Relaxed structures from a DFT study of Ta in place of Hf at the 180° domain wall on (010) in polar orthorhombic (Pca21) Hf0.5Zr0.5O2

They can include metastable forms and reference structures, such as a clean host or a free molecule. Learned potentials proposed many of the starting structures, and made any amorphous part.

The defect with the wall at one place (Hf35O144TaZr36, charge +1), relaxed in r2SCAN+rVV10:
216
Lattice="5.0629 5.2509 0 -5.0629 5.2509 0 -0.0001 0.0004 45.5355" pbc="T T T"
O -1.299 4.097 0.016
O 3.764 4.097 0.016
O -3.839 6.318 0.023
O 1.224 6.318 0.023
Hf 0.009 2.557 1.216
Zr -2.479 5.345 1.243
Zr 2.585 5.345 1.243
Hf 0.009 7.808 1.216
O 1.734 1.956 2.244
O 1.734 7.207 2.244
O -0.794 6.065 2.285
O 4.269 6.065 2.285
O -0.876 3.473 2.801
O -0.876 8.724 2.801
O -3.409 4.546 2.852
O 1.654 4.546 2.852
Zr -2.591 2.8 3.891
Zr 2.472 2.8 3.891
Hf -0.061 5.135 3.91
Hf -0.061 10.386 3.91
O -1.304 1.459 4.909
O -3.851 6.482 4.906
O 1.212 6.482 4.906
O -1.304 6.71 4.909
O 1.216 3.864 5.266
O -1.299 4.075 5.264
O 3.764 4.075 5.264
O 1.216 9.115 5.266
Hf -0.048 2.497 6.258
Zr -2.578 5.439 6.264
Zr 2.485 5.439 6.264
Hf -0.049 7.748 6.258
O 1.768 1.981 7.249
O 1.768 7.232 7.248
O -0.753 6.005 7.275
O 4.31 6.005 7.275
O -0.757 3.378 7.953
O -3.298 4.609 7.981
O 1.765 4.609 7.981
O -0.757 8.629 7.953
Zr -2.59 2.82 8.946
Zr 2.473 2.821 8.946
Hf -0.059 5.116 8.954
Hf -0.059 10.367 8.954
O 1.197 1.256 9.942
O -1.319 1.433 9.944
O 1.197 6.507 9.941
O -1.319 6.684 9.943
O 1.208 3.88 10.336
O -1.308 4.06 10.334
O 3.755 4.06 10.334
O 1.208 9.131 10.336
Hf -0.061 2.491 11.292
Zr -2.591 5.445 11.298
Zr 2.471 5.445 11.298
Hf -0.061 7.742 11.292
O 1.765 1.983 12.291
O -0.754 6.003 12.316
O 4.307 6.004 12.318
O 1.765 7.234 12.29
O -0.744 3.37 13.008
O -3.286 4.616 13.034
O 1.777 4.617 13.035
O -0.745 8.621 13.008
Zr -2.586 2.821 13.982
Zr 2.476 2.823 13.982
Hf -0.056 5.116 13.991
Hf -0.056 10.365 13.99
O 1.194 1.256 14.989
O -1.32 1.432 14.995
O 1.196 6.508 14.991
O -1.321 6.684 14.989
O 1.213 3.877 15.383
O -1.303 4.063 15.381
O 3.761 4.064 15.384
O 1.213 9.127 15.38
Hf -0.06 2.494 16.33
Zr -2.593 5.442 16.333
Zr 2.471 5.445 16.338
Hf -0.061 7.746 16.329
O 1.753 1.973 17.344
O -0.775 6.016 17.369
O 4.287 6.021 17.391
O 1.748 7.224 17.352
O -0.74 3.373 18.048
O -3.288 4.605 18.069
O 1.78 4.609 18.072
O -0.743 8.625 18.051
Zr -2.561 2.815 19.021
Zr 2.495 2.812 19.012
Hf -0.043 5.13 19.017
Hf -0.036 10.369 19.032
O -3.852 6.485 20.047
O -1.305 1.457 20.114
O 1.206 6.486 20.058
O -1.305 6.708 20.066
O 1.229 3.858 20.406
O -1.283 4.111 20.399
O 3.783 4.093 20.43
O 1.238 9.098 20.414
Hf -0.045 2.541 21.383
Zr -2.592 5.432 21.395
Zr 2.458 5.413 21.391
Hf -0.049 7.762 21.382
O 1.682 1.952 22.416
O -0.898 6.122 22.536
O 1.677 7.168 22.451
O 4.245 6.054 22.594
O -0.851 3.444 22.994
O -3.444 4.623 23.067
O 1.72 4.575 23.054
O -0.754 8.703 23.059
Zr 2.577 2.714 24.036
Zr -2.511 2.713 24.075
Hf -0.01 5.163 24.082
Ta -0.024 10.401 24.089
O -1.282 1.473 25.223
O -3.896 6.289 25.189
O 1.199 3.633 25.28
O -1.342 4.188 25.303
O 3.76 4.234 25.283
O 1.199 6.371 25.293
O -1.342 6.749 25.297
O 1.148 8.926 25.251
Hf -0.137 2.678 26.526
Hf -0.112 7.912 26.533
Zr 2.349 5.15 26.57
Zr -2.693 5.155 26.559
O -1.828 3.321 27.527
O -1.811 8.579 27.523
O 0.705 4.388 27.583
O 0.72 9.634 27.578
O 0.881 1.7 27.979
O 0.862 6.959 28.03
O -1.672 5.99 28.084
O 3.397 6.004 28.066
Hf -0.023 0.096 29.197
Hf -0.026 5.351 29.218
Zr -2.555 7.695 29.178
Zr 2.503 7.696 29.195
O 1.197 3.762 30.175
O -1.323 4.025 30.174
O 3.743 4.026 30.167
O 1.196 9.015 30.181
O -1.291 1.382 30.515
O -3.84 6.412 30.498
O 1.225 6.413 30.521
O -1.293 6.636 30.52
Hf -0.048 2.744 31.561
Zr -2.585 5.056 31.57
Zr 2.485 5.051 31.57
Hf -0.048 7.995 31.564
O -1.862 3.261 32.515
O 0.66 4.491 32.54
O -1.861 8.511 32.516
O 0.657 9.744 32.541
O 0.692 1.848 33.204
O -1.834 5.897 33.236
O 3.23 5.898 33.235
O 0.686 7.103 33.211
Hf -0.026 0.123 34.257
Hf -0.026 5.373 34.255
Zr -2.558 7.676 34.251
Zr 2.504 7.678 34.25
O 1.216 3.803 35.207
O -1.3 3.994 35.207
O 3.762 3.994 35.207
O 1.216 9.055 35.208
O -1.283 1.364 35.594
O -3.83 6.434 35.593
O 1.233 6.433 35.594
O -1.283 6.615 35.595
Hf -0.03 2.752 36.597
Zr -2.562 5.049 36.606
Zr 2.5 5.049 36.606
Hf -0.03 8.002 36.597
O -1.853 3.259 37.561
O 0.669 4.492 37.588
O -1.853 8.51 37.561
O 0.668 9.743 37.588
O 0.673 1.86 38.264
O -1.848 5.891 38.291
O 3.215 5.891 38.291
O 0.673 7.111 38.264
Hf -0.034 0.12 39.292
Hf -0.034 5.371 39.293
Zr -2.567 7.681 39.287
Zr 2.495 7.682 39.287
O 1.212 3.794 40.275
O -1.303 4.005 40.274
O 3.76 4.005 40.274
O 1.212 9.045 40.275
O -1.292 1.385 40.635
O -3.838 6.412 40.632
O 1.225 6.412 40.632
O -1.292 6.636 40.635
Hf -0.022 2.734 41.641
Hf -0.022 7.985 41.641
Zr -2.555 5.069 41.66
Zr 2.507 5.069 41.66
O -1.746 3.317 42.684
O 0.783 4.404 42.733
O -1.746 8.568 42.684
O 0.783 9.655 42.733
O 0.717 1.807 43.259
O -1.811 5.911 43.299
O 3.252 5.911 43.299
O 0.717 7.058 43.259
Zr 2.405 2.523 44.311
Hf -0.084 5.312 44.335
Hf 4.979 5.313 44.335
Zr 2.405 7.774 44.311
O -1.291 1.549 45.52
O 1.21 3.77 45.518
O -1.291 6.8 45.52
O 1.21 9.021 45.518

The defect with the wall at one place (Hf35O144TaZr36, charge +1), relaxed in r2SCAN+rVV10:
216
Lattice="5.0629 5.2509 0 -5.0629 5.2509 0 -0.0001 0.0004 45.5355" pbc="T T T"
O -1.302 4.095 0.017
O 3.761 4.095 0.016
O -3.842 6.316 0.023
O 1.221 6.315 0.023
Hf 0.008 2.554 1.218
Zr -2.48 5.343 1.243
Zr 2.583 5.343 1.243
Hf 0.008 7.805 1.218
O 1.733 1.953 2.244
O 1.733 7.204 2.244
O -0.795 6.062 2.286
O 4.268 6.063 2.286
O -0.874 3.471 2.802
O -0.874 8.722 2.802
O -3.407 4.543 2.852
O 1.655 4.543 2.852
Zr -2.588 2.799 3.891
Zr 2.475 2.799 3.891
Hf -0.058 5.134 3.91
Hf -0.058 10.385 3.91
O -1.3 1.459 4.909
O -3.847 6.481 4.906
O 1.216 6.481 4.906
O -1.3 6.71 4.909
O 1.221 3.864 5.266
O -1.295 4.074 5.264
O 3.768 4.074 5.264
O 1.221 9.115 5.266
Hf -0.043 2.497 6.258
Zr -2.573 5.44 6.263
Zr 2.49 5.44 6.263
Hf -0.043 7.748 6.258
O 1.774 1.982 7.247
O 1.774 7.233 7.247
O -0.747 6.006 7.274
O 4.316 6.006 7.274
O -0.748 3.379 7.953
O -3.29 4.61 7.98
O 1.772 4.61 7.98
O -0.748 8.63 7.953
Zr -2.582 2.822 8.944
Zr 2.481 2.822 8.944
Hf -0.051 5.118 8.953
Hf -0.051 10.369 8.953
O 1.206 1.259 9.94
O -1.31 1.435 9.941
O 1.206 6.51 9.939
O -1.31 6.686 9.941
O 1.217 3.883 10.334
O -1.3 4.062 10.333
O 3.763 4.063 10.333
O 1.217 9.134 10.334
Hf -0.051 2.494 11.291
Zr -2.581 5.449 11.296
Zr 2.481 5.449 11.296
Hf -0.052 7.745 11.29
O 1.778 1.988 12.288
O -0.742 6.005 12.313
O 4.319 6.007 12.315
O 1.777 7.239 12.287
O -0.731 3.373 13.007
O -3.274 4.62 13.032
O 1.79 4.621 13.033
O -0.732 8.625 13.006
Zr -2.574 2.826 13.979
Zr 2.487 2.828 13.98
Hf -0.044 5.119 13.989
Hf -0.045 10.369 13.988
O 1.208 1.262 14.984
O -1.307 1.435 14.989
O 1.209 6.514 14.985
O -1.308 6.687 14.984
O 1.225 3.885 15.381
O -1.291 4.064 15.379
O 3.773 4.066 15.382
O 1.225 9.135 15.379
Hf -0.046 2.495 16.325
Zr -2.578 5.448 16.328
Zr 2.486 5.452 16.334
Hf -0.046 7.749 16.326
O 1.779 1.984 17.334
O 1.776 7.237 17.339
O -0.745 6.012 17.356
O 4.315 6.018 17.377
O -0.72 3.373 18.049
O -3.265 4.615 18.072
O 1.801 4.619 18.075
O -0.722 8.626 18.052
Zr -2.551 2.825 19.018
Zr 2.505 2.822 19.01
Hf -0.034 5.127 19.015
Hf -0.025 10.37 19.031
O -3.835 6.503 20.033
O 1.221 6.505 20.03
O -1.29 6.697 20.034
O -1.286 1.446 20.085
O 1.238 3.881 20.411
O -1.272 4.088 20.407
O 3.793 4.076 20.436
O 1.248 9.125 20.417
Hf -0.021 2.526 21.373
Zr -2.562 5.449 21.377
Zr 2.48 5.436 21.368
Hf -0.024 7.749 21.367
O 1.794 1.997 22.364
O -0.76 6.046 22.431
O 1.795 7.226 22.374
O -0.69 0.736 22.498
O -0.775 3.401 23.039
O -3.361 4.633 23.104
O 1.778 4.601 23.075
O -0.677 8.675 23.096
Zr 2.521 2.809 24.049
Zr -2.565 2.802 24.071
Hf -0.023 5.121 24.078
Ta -0.029 10.375 24.078
O -1.254 1.437 25.033
O -3.862 6.411 25.026
O 1.239 6.465 25.079
O -1.295 6.732 25.093
O 1.249 3.807 25.411
O -1.292 4.085 25.415
O 3.809 4.163 25.355
O 1.199 9.099 25.395
Hf -0.059 2.51 26.447
Zr -2.579 5.404 26.47
Zr 2.478 5.41 26.476
Hf -0.046 7.751 26.453
O 1.663 1.909 27.445
O -0.866 6.079 27.522
O 4.192 6.088 27.511
O 1.667 7.165 27.467
O -0.841 3.432 28.034
O -0.87 8.703 27.997
O -3.385 4.554 28.062
O 1.675 4.56 28.068
Zr -2.522 2.711 29.128
Zr 2.53 2.711 29.114
Hf -0.035 5.171 29.146
Hf -0.033 10.422 29.135
O -1.285 1.476 30.285
O 1.148 3.679 30.304
O -1.371 4.178 30.34
O 3.695 4.173 30.326
O -3.837 6.378 30.293
O 1.225 6.379 30.308
O -1.286 6.734 30.274
O 1.145 8.932 30.3
Hf -0.133 2.677 31.568
Zr -2.718 5.149 31.598
Zr 2.356 5.142 31.594
Hf -0.133 7.923 31.562
O -1.838 3.302 32.573
O 0.692 4.402 32.615
O -1.837 8.552 32.568
O 0.687 9.653 32.613
O 0.825 1.723 33.075
O -1.71 5.975 33.133
O 3.352 5.975 33.136
O 0.819 6.98 33.083
Hf -0.043 0.098 34.249
Hf -0.042 5.349 34.248
Zr -2.574 7.691 34.229
Zr 2.487 7.69 34.23
O 1.185 3.765 35.224
O -1.332 4.019 35.222
O 3.731 4.018 35.221
O 1.185 9.017 35.224
O -1.31 1.379 35.569
O -3.858 6.409 35.563
O 1.204 6.408 35.566
O -1.311 6.631 35.568
Hf -0.059 2.739 36.601
Zr -2.593 5.051 36.61
Zr 2.47 5.051 36.61
Hf -0.059 7.989 36.601
O -1.864 3.262 37.571
O 0.658 4.478 37.597
O -1.864 8.513 37.571
O 0.657 9.73 37.596
O 0.675 1.845 38.252
O -1.847 5.894 38.28
O 3.215 5.894 38.28
O 0.674 7.096 38.253
Hf -0.047 0.113 39.292
Hf -0.047 5.364 39.293
Zr -2.58 7.679 39.287
Zr 2.483 7.679 39.287
O 1.199 3.786 40.278
O -1.316 4.005 40.278
O 3.747 4.005 40.278
O 1.199 9.037 40.278
O -1.303 1.385 40.632
O -3.85 6.405 40.63
O 1.213 6.405 40.63
O -1.303 6.636 40.632
Hf -0.032 2.729 41.643
Hf -0.032 7.98 41.643
Zr -2.566 5.067 41.662
Zr 2.498 5.067 41.662
O -1.75 3.317 42.688
O 0.779 4.399 42.736
O -1.75 8.568 42.688
O 0.779 9.65 42.736
O 0.716 1.802 43.257
O -1.813 5.911 43.298
O 3.25 5.911 43.298
O 0.716 7.053 43.257
Zr 2.402 2.521 44.312
Hf -0.088 5.31 44.336
Hf 4.975 5.31 44.336
Zr 2.402 7.772 44.312
O -1.293 1.547 45.521
O 1.207 3.767 45.52
O -1.293 6.798 45.521
O 1.207 9.018 45.52
